Relaxed crystal structures

Tm2O2S (P-3m1), relaxed in PBE:
{"group": "P-3m1", "cell": {"a": 3.74, "c": 6.529}, "sites": [["Tm", "2d", "1/3", "2/3", 0.2836], ["O", "2d", "1/3", "2/3", 0.6293], ["S", "1a", 0, 0, 0]]}

Sc2O2S (P63/mmc), relaxed in PBE:
{"group": "P6_3/mmc", "cell": {"a": 3.544, "c": 12.599}, "sites": [["Sc", "4f", "1/3", "2/3", 0.3932], ["O", "4f", "1/3", "2/3", 0.5656], ["S", "2b", 0, 0, 0.25]]}

HfOS (P213), relaxed in PBE:
{"group": "P2_13", "cell": {"a": 5.714}, "sites": [["Hf", "4a", 0.0702, 0.0702, 0.0702], ["S", "4a", 0.3306, 0.3306, 0.3306], ["O", "4a", 0.6552, 0.6552, 0.6552]]}

ZrOS (P4/nmm), relaxed in PBE:
{"group": "P4/nmm", "origin": 2, "cell": {"a": 3.61, "c": 6.392}, "sites": [["Zr", "2c", 0.25, 0.25, 0.1963], ["S", "2c", 0.25, 0.25, 0.627], ["O", "2a", 0.75, 0.25, 0]]}

Ti2OS (P63/mmc), relaxed in PBE:
{"group": "P6_3/mmc", "cell": {"a": 3.249, "c": 10.88}, "sites": [["Ti", "4f", "1/3", "2/3", 0.0952], ["O", "2a", 0, 0, 0], ["S", "2d", "1/3", "2/3", 0.75]]}

TiO (Fm-3m), relaxed in PBE:
{"group": "Fm-3m", "cell": {"a": 4.281}, "sites": [["Ti", "4a", 0, 0, 0], ["O", "4b", 0.5, 0.5, 0.5]]}

Ti3OS (Cmcm), relaxed in PBE:
{"group": "Cmcm", "cell": {"a": 3.235, "b": 10.119, "c": 7.654}, "sites": [["Ti", "4c", 0, 0.9344, 0.25], ["Ti", "8f", 0, 0.6397, 0.0579], ["S", "4c", 0, 0.2544, 0.25], ["O", "4a", 0, 0, 0]]}

V3OS (Cmcm), relaxed in PBE:
{"group": "Cmcm", "cell": {"a": 3.146, "b": 9.795, "c": 7.239}, "sites": [["V", "4c", 0, 0.9231, 0.25], ["V", "8f", 0, 0.6416, 0.0577], ["S", "4c", 0, 0.2475, 0.25], ["O", "4a", 0, 0, 0]]}

Zr3OS (Cmcm), relaxed in PBE:
{"group": "Cmcm", "cell": {"a": 3.355, "b": 11.186, "c": 8.497}, "sites": [["Zr", "4c", 0, 0.9243, 0.25], ["Zr", "8f", 0, 0.6369, 0.0602], ["S", "4c", 0, 0.2456, 0.25], ["O", "4a", 0, 0, 0]]}

Ti3OS (Pnma), no spin, relaxed in PBE:
{"group": "Pnma", "cell": {"a": 6.039, "b": 7.776, "c": 5.375}, "sites": [["S", "4c", 0.1145, 0.25, 0.942], ["O", "4b", 0, 0, 0.5], ["Ti", "4c", 0.4769, 0.25, 0.1466], ["Ti", "8d", 0.3157, 0.0548, 0.6616]]}

Ti6O2S (P63/mmc), no spin, relaxed in PBE:
{"group": "P6_3/mmc", "cell": {"a": 3.049, "c": 30.212}, "sites": [["Ti", "4f", "1/3", "2/3", 0.0372], ["Ti", "4f", "2/3", "1/3", 0.1199], ["Ti", "4f", "1/3", "2/3", 0.194], ["O", "4e", 0, 0, 0.0784], ["S", "2b", 0, 0, 0.25]]}

Zr2O3S (P4/nmm), relaxed in PBE:
{"group": "P4/nmm", "origin": 2, "cell": {"a": 3.614, "c": 11.506}, "sites": [["Zr", "2c", 0.25, 0.25, 0.1111], ["Zr", "2c", 0.25, 0.25, 0.6684], ["O", "2a", 0.75, 0.25, 0], ["O", "4f", 0.75, 0.25, 0.2217], ["S", "2c", 0.25, 0.25, 0.4295]]}
